Relaxed structures: amorphous Si65Ca26Zr9 oxynitride with 44% N

A learned potential made each cell by melting and quenching, and DFT then relaxed it at 0 K.

A cell of the glass, with its volume free (Ca11N26O34Si27Zr4), relaxed in r2SCAN+rVV10:
102
Lattice="11.0238 0 0 0 11.0238 0 0 0 11.0238" pbc="T T T"
Si 4.44 1.539 0.138
O 4.213 10.98 0.069
O 5.914 2.158 0.301
Si 10.352 1.176 0.524
N 6.615 8.693 0.506
Ca 1.92 3.89 0.571
Ca 5.77 4.417 0.793
O 10.921 8.238 1.002
Ca 2.408 10.04 1.009
N 3.866 7.905 1.245
N 0.118 0.039 1.459
O 9.199 2.1 1.498
N 3.511 2.21 1.467
Zr 9.621 6.286 1.629
Si 5.577 8.075 1.633
N 10.787 4.354 1.912
N 8.08 4.69 1.88
Si 10.696 9.607 2.17
Si 9.309 3.561 2.275
N 5.725 6.383 2.33
O 2.241 5.32 2.473
Si 3.47 1.494 2.924
Si 7.202 5.784 3
N 5.449 9.143 3.021
N 9.263 9.554 3.008
Si 0.835 4.823 3.139
N 8.362 7.017 3.071
O 3.29 10.903 3.064
Zr 3.733 6.539 3.211
O 0.863 9.213 3.235
Ca 8.83 0.712 3.499
O 10.964 6.141 3.652
Si 4.031 9.598 3.834
N 9.191 3.119 3.995
O 6.758 0.442 4.081
Si 8.776 8.348 4.05
O 3.001 8.387 4.07
Si 6.32 9.949 4.286
O 3.464 2.158 4.353
N 1.024 3.69 4.355
N 6.963 4.961 4.437
O 7.432 8.916 4.946
Si 10.583 3.259 5.044
N 3.745 5.851 5.04
Si 8.192 4.091 5.073
Zr 1.095 8.797 5.19
N 4.852 10.095 5.247
Si 10.619 6.364 5.293
N 9.804 7.844 5.362
O 8.789 0.452 5.833
N 9.857 4.806 5.837
Zr 2.154 2.603 5.911
Ca 5.35 4.416 5.946
N 1.112 6.759 5.902
N 0.031 1.995 6.045
O 0.248 10.379 6.112
Si 2.546 5.932 6.218
Si 10.22 0.561 6.51
Ca 6.79 1.236 6.58
N 7.779 3.473 6.607
O 2.632 9.39 6.598
O 2.345 4.363 6.736
Si 4.218 9.767 6.785
O 4.47 2.589 7.107
Ca 8.019 8.129 7.158
Si 9.044 4.312 7.377
O 5.092 8.448 7.361
O 2.278 1.408 7.617
O 3.081 6.6 7.63
N 5.513 5.695 7.861
N 4.537 10.952 7.936
O 10.077 0.187 8.147
Si 3.861 1.434 8.103
Si 4.565 7.076 8.102
N 8.606 5.773 8.229
Ca 1.334 10.464 8.238
O 9.954 3.363 8.347
O 7.536 0.872 8.664
Ca 3.542 4.349 8.767
Si 6.89 5.697 8.844
Si 8.74 10.906 9.141
N 8.248 9.314 9.225
O 1.466 4.133 9.349
O 6.799 7.289 9.267
O 10.805 7.32 9.321
O 3.886 2.111 9.649
Si 0.002 3.556 9.613
Si 9.607 6.222 9.622
O 4.156 7.624 9.621
Ca 5.485 9.756 9.739
O 6.873 4.497 9.9
O 1.376 9.353 10.114
Ca 7.829 2.466 10.265
O 10.22 4.881 10.311
Si 7.708 8.177 10.403
Si 0.68 7.986 10.534
O 9.16 0.501 10.603
N 0.175 2.291 10.664
O 3.859 5.317 10.92
O 1.809 6.854 10.859
N 8.76 6.931 10.887
Si 3.457 6.913 10.96

A cell of the glass, with its volume free (Ca11N26O32Si27Zr3), relaxed in r2SCAN+rVV10:
99
Lattice="10.6878 0 0 0 10.6878 0 0 0 10.6878" pbc="T T T"
Si 6.555 9.511 0.012
Si 8.41 1.449 0.121
O 7.653 4.453 0.143
O 4.751 4.441 0.435
Si 10.466 3.537 0.534
Ca 1.479 6.526 0.525
O 5.263 8.602 0.484
N 9.258 0.122 0.678
N 10.226 7.969 0.733
O 2.876 8.23 0.895
N 0.993 2.491 1.021
O 6.466 10.435 1.407
N 7.624 2.151 1.582
Si 7.859 3.91 1.748
N 1.378 10.515 1.764
O 9.556 4.02 1.864
O 2.198 4.619 2.11
N 3.639 2.182 2.156
Si 2.146 2.986 2.181
Si 9.738 7.844 2.284
Si 6.962 0.858 2.44
N 8.042 8.005 2.627
Ca 4.611 4.499 2.694
Ca 10.3 0.876 2.752
Ca 5.532 8.162 2.82
Zr 1.937 8.958 2.779
O 0.414 7.088 2.938
N 7.019 4.623 2.976
O 3.954 10.058 3.112
Si 4.105 0.996 3.254
O 5.748 1.318 3.448
O 10.049 9.284 3.433
O 7.834 0.019 3.552
Ca 0.2 4.881 3.604
Si 8.426 9.191 3.726
O 1.544 2.734 3.79
O 3.521 7.41 3.979
O 9.273 1.881 4.396
Si 7.571 5.244 4.481
O 9.072 5.85 4.533
O 3.539 1.326 4.79
O 6.585 6.574 4.839
N 1.817 9.35 4.814
O 4.158 5.004 4.878
O 5.724 8.972 5.04
Si 2.165 2.097 5.218
Si 3.198 6.279 5.185
Ca 10.537 7.511 5.292
O 8.239 8.76 5.304
Ca 7.233 1.578 5.356
N 1.558 5.82 5.376
Zr 3.713 9.118 5.587
Si 10.137 2.107 5.713
Si 6.805 7.935 5.707
N 0.839 1.127 5.771
N 7.376 4.069 5.791
N 10.366 3.829 5.876
Si 1.241 10.16 6.223
N 2.431 3.278 6.444
Si 1.171 4.544 6.357
N 3.636 7.205 6.62
Si 8.779 3.844 6.704
Ca 5.063 4.097 6.702
O 8.974 2.132 6.917
N 0.045 9.181 6.866
N 2.758 10.271 7.092
O 6.942 0.374 7.192
O 6.954 7.809 7.271
Ca 8.478 9.54 7.697
N 4.629 1.516 8.141
N 1.055 4.555 8.097
Si 2.187 3.242 8.179
N 8.813 4.511 8.314
Si 3.271 7.346 8.264
Si 3.255 0.547 8.405
N 10.008 6.94 8.381
Si 0.294 8.378 8.352
Si 6.174 0.968 8.465
O 1.923 1.701 8.703
O 5.71 5.072 8.653
O 1.776 7.789 8.706
Si 10.36 5.354 8.768
O 3.49 3.681 9.045
Ca 7.481 6.606 9.032
O 4.215 8.454 8.968
O 3.401 6.141 9.416
N 10.583 9.668 9.421
N 7.19 2.028 9.483
Si 8.139 3.494 9.537
Si 4.446 4.911 9.635
O 5.906 10.555 9.654
N 7.876 8.781 10.043
N 3.118 10.575 10.042
N 9.483 2.635 10.202
O 10.679 4.965 10.395
Si 3.777 9.026 10.461
Zr 1.054 0.445 10.613
Si 9.433 9.229 10.619
Ca 4.644 2.09 10.653

A cell of the glass, with its volume free (Ca10N26O33Si27Zr4), relaxed in r2SCAN+rVV10:
100
Lattice="11.0923 0 0 0 11.0923 0 0 0 11.0923" pbc="T T T"
Si 1.221 5.027 0.131
N 5.257 5.337 0.113
Si 3.029 9.311 0.092
O 3.336 1.542 0.202
N 1.284 6.689 0.27
O 6.516 0.267 0.545
O 4.538 9.831 0.51
Si 9.484 4.564 0.632
O 2.594 4.355 0.777
Ca 10.212 7.939 0.821
Ca 7.167 2.296 0.974
Zr 1.762 2.221 1.138
O 0.031 4.351 1.086
O 10.912 10.156 1.116
Si 4.09 5.132 1.278
N 2.184 9.024 1.561
N 8.421 4.208 1.814
Si 1.889 7.325 1.871
Si 1.078 10.299 2.204
N 3.304 6.383 2.325
N 1.633 0.782 2.451
Ca 5.443 10.643 2.582
O 5.743 1.755 2.679
N 4.451 4.215 2.697
N 0.581 7.124 2.892
Si 7.96 4.865 3.237
O 9.391 8.342 3.243
O 6.725 8.873 3.249
O 7.483 6.448 3.272
Si 5.422 3.064 3.532
Si 3.277 5.131 3.597
O 0.513 9.763 3.661
Si 7.916 7.975 3.823
O 1.896 4.359 3.903
Si 10.958 8.285 3.876
N 6.923 3.747 4.061
Ca 5.058 7.693 4.348
O 4.137 9.664 4.269
Ca 1.706 2.085 4.409
O 9.052 4.793 4.55
Ca 0.154 5.58 4.798
N 4.472 2.796 4.925
O 3.96 5.712 5.011
O 10.982 7.812 5.413
O 7.984 7.955 5.447
O 2.911 0.583 5.514
Si 7.954 3.862 5.457
Si 3.766 10.185 5.736
Si 4.256 1.487 5.918
N 0.496 2.014 6.247
O 6.873 4.833 6.317
N 5.073 0.039 6.423
N 8.771 2.864 6.507
Zr 4.613 4.393 6.466
O 5.685 8.099 6.583
O 2.965 9.157 6.669
Si 10.441 3.128 6.867
Si 7.279 8.159 6.939
N 11 4.745 7.039
Ca 0.797 8.865 7.167
N 4.518 2.311 7.434
N 2.731 4.303 7.441
Si 0.722 1.298 7.748
O 7.969 9.48 7.669
Si 5.356 0.806 7.932
Si 7.098 5.384 7.89
O 6.904 1.1 8.048
Si 1.264 5.037 8.038
Ca 3.992 7.572 7.993
N 7.663 6.939 8.057
O 0.41 10.86 8.154
Si 3.215 2.973 8.376
N 5.482 5.122 8.38
N 1.411 6.698 8.367
N 10.492 2.309 8.456
O 8.241 4.487 8.593
N 2.212 1.629 8.659
Zr 8.247 2.327 8.723
Ca 9.821 6.258 8.716
Si 8.108 9.841 9.29
N 4.634 0.255 9.375
N 8.887 0.227 9.643
O 3.912 3.463 9.742
N 0.815 4.346 9.697
Si 1.589 7.538 9.838
O 0.357 8.651 9.779
O 6.505 9.482 9.785
Si 3.059 0.759 9.903
Si 5.348 4.251 9.894
Si 10.94 2.896 9.965
O 6.542 3.102 10.018
N 3.158 8.124 10.035
O 8.844 8.68 10.201
Zr 10.789 10.715 10.212
O 2.204 10.557 10.419
Ca 7.079 7.117 10.502
O 9.427 3.314 10.6
Si 5.611 10.596 10.595
N 0.397 1.603 10.895
O 9.279 6.009 11.003

A cell of the glass, with its volume free (Ca11N26O34Si27Zr4), relaxed in r2SCAN+rVV10:
102
Lattice="10.906 0 0 0 10.906 0 0 0 10.906" pbc="T T T"
N 0.858 0.351 0.006
N 3.55 0.405 0.048
O 8.733 0.966 0.165
O 7.339 6.004 0.168
O 8.403 9.34 0.621
O 4.741 6.616 0.839
Ca 1.464 7.312 0.8
Si 2.198 0.927 0.995
N 1.744 2.657 1.221
Zr 10.074 0.04 1.442
O 5.513 1.587 1.431
Ca 6.345 8.895 1.531
O 0.49 9.253 1.576
N 7.729 2.839 2.099
N 10.316 4.292 2.357
Si 4.385 6.491 2.448
Si 0.606 3.036 2.5
O 3.121 7.662 2.493
O 2.343 0.598 2.642
Si 6.753 1.576 2.628
O 10.635 1.615 2.557
Ca 3.79 2.909 2.732
O 10.501 7.142 2.684
N 7.247 10.871 2.895
Si 8.749 3.724 3.031
O 3.742 5.114 2.958
Si 10.838 8.722 2.999
N 5.717 7.097 3.234
O 7.95 8.224 3.168
N 8.326 5.49 3.386
Si 10.098 5.712 3.357
N 9.819 9.987 3.414
Si 7.293 6.807 3.695
O 1.532 3.263 3.797
Si 8.173 9.771 3.772
Si 2.704 8.358 3.939
O 5.975 2.221 3.969
O 1.118 8.596 4.095
O 3.464 9.815 4.084
Si 2.773 0.416 4.265
N 9.102 3.115 4.593
Ca 10.241 1.043 4.848
N 3.618 1.722 4.875
Ca 2.315 5.15 4.864
N 10.835 5.516 4.882
N 3.283 7.372 5.109
Ca 5.263 8.606 5.171
O 1.506 0.216 5.366
Si 5.252 1.593 5.393
O 7.246 6.914 5.411
Si 10.114 4.096 5.545
N 7.919 9.518 5.454
Ca 7.147 4.232 5.616
N 5.528 10.892 5.74
O 0.161 3.104 6.513
Si 7.814 8.089 6.47
Si 6.869 10.43 6.546
N 5.833 2.636 6.64
O 9.064 4.623 6.733
Si 2.901 7.635 6.731
Ca 10.889 6.982 6.842
N 10.289 10.468 6.82
Ca 2.388 2.317 6.884
Si 1.061 10.352 6.875
O 2.095 6.21 7.072
N 1.878 8.915 7.189
N 6.569 8.88 7.355
N 7.687 0.721 7.497
O 8.884 7.522 7.49
N 4.274 7.363 7.7
Si 9.247 0.136 7.967
Si 6.693 2.108 7.992
N 1.65 0.437 8.194
N 3.356 3.895 8.204
Zr 9.86 3.565 8.285
O 0.008 5.351 8.429
Si 5.331 8.433 8.429
O 7.864 3.134 8.571
O 10.076 1.381 8.791
Zr 3.13 5.801 8.824
O 4.581 9.826 8.812
O 8.754 10.018 9.186
Si 4.563 3.546 9.341
Si 0.722 1.16 9.41
Zr 2.718 9.821 9.388
N 5.6 2.105 9.456
O 1.165 2.74 9.496
N 5.204 5.105 9.557
Ca 8.575 7.626 9.837
O 6.019 7.767 9.803
O 2.527 7.966 9.93
Si 0.025 5.421 10.069
O 9.838 4.191 10.276
Si 7.973 10.561 10.546
N 1.659 5.16 10.568
Si 5.843 6.253 10.556
O 10.471 6.857 10.58
O 6.341 10.696 10.637
O 3.684 3.259 10.744
Si 2.061 3.536 10.701
Si 5.165 1.009 10.796
Ca 7.7 3.698 10.873

A cell of the glass, with its volume free (Ca11N26O32Si26Zr4), relaxed in r2SCAN+rVV10:
99
Lattice="10.9153 0 0 0 10.9153 0 0 0 10.9153" pbc="T T T"
N 1.575 9.75 0.094
O 9.764 9.984 0.105
O 3.928 3.428 0.206
N 4.468 6.833 0.205
Si 7.604 5.661 0.254
Ca 1.517 3.412 0.406
O 6.897 10.417 0.455
N 2.917 1.224 0.572
N 8.855 4.528 0.596
Si 3.162 10.442 0.557
O 8.4 7.006 0.678
Si 0.086 9.5 0.95
N 10.28 2.54 1.163
Ca 2.364 7.497 1.167
Ca 8.695 0.629 1.317
O 6.379 5.383 1.344
O 0.141 7.912 1.374
Si 3.838 2.405 1.529
Si 5.088 6.321 1.669
O 1.264 5.42 1.754
Zr 9.902 6.317 1.843
N 3.703 9.625 1.872
Si 9.144 3.509 2.02
N 5.131 1.725 2.309
O 7.746 2.743 2.302
O 10.739 10.231 2.414
Ca 5.973 9.954 2.479
N 2.656 3.173 2.635
N 3.757 5.825 2.712
Si 2.372 4.83 2.855
O 5.445 7.511 2.865
Si 6.538 1.999 3.19
N 9.833 4.381 3.271
O 7.381 0.551 3.394
Si 3.282 9.893 3.447
O 8.868 6.728 3.482
O 1.987 0.033 3.647
Ca 0.636 2.716 3.934
Si 4.159 7.053 3.853
N 2.86 8.214 3.928
Si 0.406 10.488 3.918
O 1.669 5.026 4.393
O 10.503 0.842 4.506
Si 9.115 5.395 4.454
N 4.475 10.489 4.469
Ca 3.938 1.984 4.573
N 6.128 2.738 4.644
N 0.486 9.323 5.131
O 4.611 6.411 5.247
O 10.355 6.056 5.397
Si 1.943 8.511 5.356
Ca 8.395 0.589 5.487
N 8.015 4.756 5.505
Si 0.974 5.661 5.767
Si 6.826 3.604 5.87
O 1.974 2.244 5.992
Si 4.55 10.049 6.078
N 1.675 7.104 6.321
O 3.501 4.282 6.403
O 5.845 9.119 6.406
N 3.119 9.144 6.521
Si 4.611 5.506 6.617
Ca 0.824 0.381 6.795
Ca 10.077 8.091 6.869
O 4.858 0.578 6.961
N 7.307 2.228 7.038
N 5.991 4.657 7.039
O 7.777 7.416 7.036
Si 2.235 3.455 7.053
N 0.948 4.576 7.095
O 8.302 9.828 7.073
O 9.773 1.272 7.308
Si 7.067 8.827 7.444
Si 2.831 7.661 7.489
Zr 7.874 5.534 7.648
Si 6.028 1.43 7.822
N 9.214 3.98 7.821
N 4.136 6.582 7.867
Si 8.803 2.382 8.018
Si 10.597 4.781 8.273
O 10.043 6.301 8.312
O 0.147 9.552 8.389
O 2.479 2.985 8.592
O 2.127 0.164 8.716
O 5.147 2.399 8.775
O 6.7 0.41 8.897
N 2.455 8.203 9.04
N 6.476 8.796 9.06
Ca 9.127 10.633 9.055
Si 1.524 9.612 9.256
Zr 3.487 1.456 9.502
Ca 4.945 4.571 9.522
Zr 4.577 7.958 9.522
O 7.047 5.526 9.648
N 8.835 2.058 9.702
O 0.007 4.071 9.772
Si 6.115 10.228 9.992
N 4.368 10.222 10.146
Si 9.656 3.203 10.586

A cell of the glass, with its volume free (Ca11N26O34Si28Zr3), relaxed in r2SCAN+rVV10:
102
Lattice="10.8522 0 0 0 10.8522 0 0 0 10.8522" pbc="T T T"
O 10.162 7.17 0.028
Si 0.992 3.637 0.133
N 3.39 9.537 0.087
Si 0.828 6.478 0.215
Si 4.598 5.657 0.258
O 5.282 4.202 0.424
Ca 3.74 2.369 0.566
O 5.63 6.907 0.622
O 7.973 5.604 0.804
Si 7.223 7.013 0.935
O 7.528 0.11 0.952
O 8.759 2.871 1.021
N 0.532 5.027 1.023
O 1.482 7.689 1.109
Ca 10.476 1.117 1.21
O 1.411 2.503 1.231
O 3.381 6.109 1.201
N 10.336 9.607 1.195
Zr 3.582 8.239 1.542
Ca 6.917 3.523 2.032
Si 0.707 8.833 2.028
Ca 9.569 5.905 2.437
Si 7.628 0.277 2.595
O 7.362 7.252 2.583
O 3.795 3.508 2.678
N 2.132 9.449 2.745
O 6.49 1.342 2.999
Ca 1.593 4.05 3.009
O 9.145 0.736 3.059
O 0.037 7.781 3.144
N 4.841 8.43 3.21
Si 6.442 8.288 3.531
N 7.466 9.687 3.514
O 10.715 2.706 3.691
O 2.01 1.063 4.095
Si 4.468 3.745 4.088
O 5.975 4.397 4.072
O 8.309 3.719 4.161
Si 2.071 10.218 4.232
Si 9.888 3.661 4.719
N 10.37 5.258 4.705
Si 0.144 8.316 4.71
Ca 5.427 10.829 4.689
Zr 10.197 0.869 4.766
N 0.442 9.986 4.755
N 4.37 2.222 4.964
O 3.658 4.933 4.992
Si 8.198 9.169 5.052
Ca 3.791 7.537 5.203
Si 7.184 4.28 5.267
N 9.438 7.969 5.281
N 6.735 8.239 5.333
Si 2.724 1.824 5.354
N 3.245 9.887 5.45
O 1.346 7.538 5.491
O 1.954 3.25 5.619
O 8.653 10.628 5.673
Si 9.503 6.262 5.777
N 7.84 5.758 5.882
O 9.859 2.613 6.025
Si 3.092 4.261 6.446
Si 5.278 2.401 6.512
N 6.75 3.228 6.454
Si 6.953 7.06 6.612
O 2.222 1.038 6.715
N 5.72 0.837 6.976
O 5.452 6.454 7.002
Si 2.777 10.313 7.035
O 10.239 6.332 7.26
Ca 8.146 1.355 7.357
N 4.136 3.336 7.365
N 2.174 5.228 7.418
O 3.351 7.682 7.518
Zr 1.277 7.177 7.576
O 10.436 0.701 7.792
Ca 0.896 2.61 7.929
N 7.719 7.65 7.97
N 1.525 9.46 8.022
Si 4.587 7.027 8.317
N 3.775 10.565 8.416
Si 5.369 0.354 8.561
Si 0.219 10.406 8.697
Ca 5.836 3.804 8.98
Si 2.557 5.138 9.098
N 6.812 10.274 9.101
Ca 8.951 6.062 9.189
O 5.433 8.091 9.159
Si 7.004 8.583 9.172
O 8.153 3.956 9.302
N 4.194 5.746 9.399
O 9.963 9.4 9.375
N 1.459 6.41 9.534
Si 2.637 10.066 9.597
O 8.466 1.414 9.783
O 1.257 0.221 9.865
N 5.643 1.497 9.908
N 2.267 3.681 9.876
O 10.56 3.015 10.024
Si 7.071 0.618 10.312
Si 8.908 2.945 10.284
N 7.866 8.231 10.712
Si 9.566 8.737 10.843
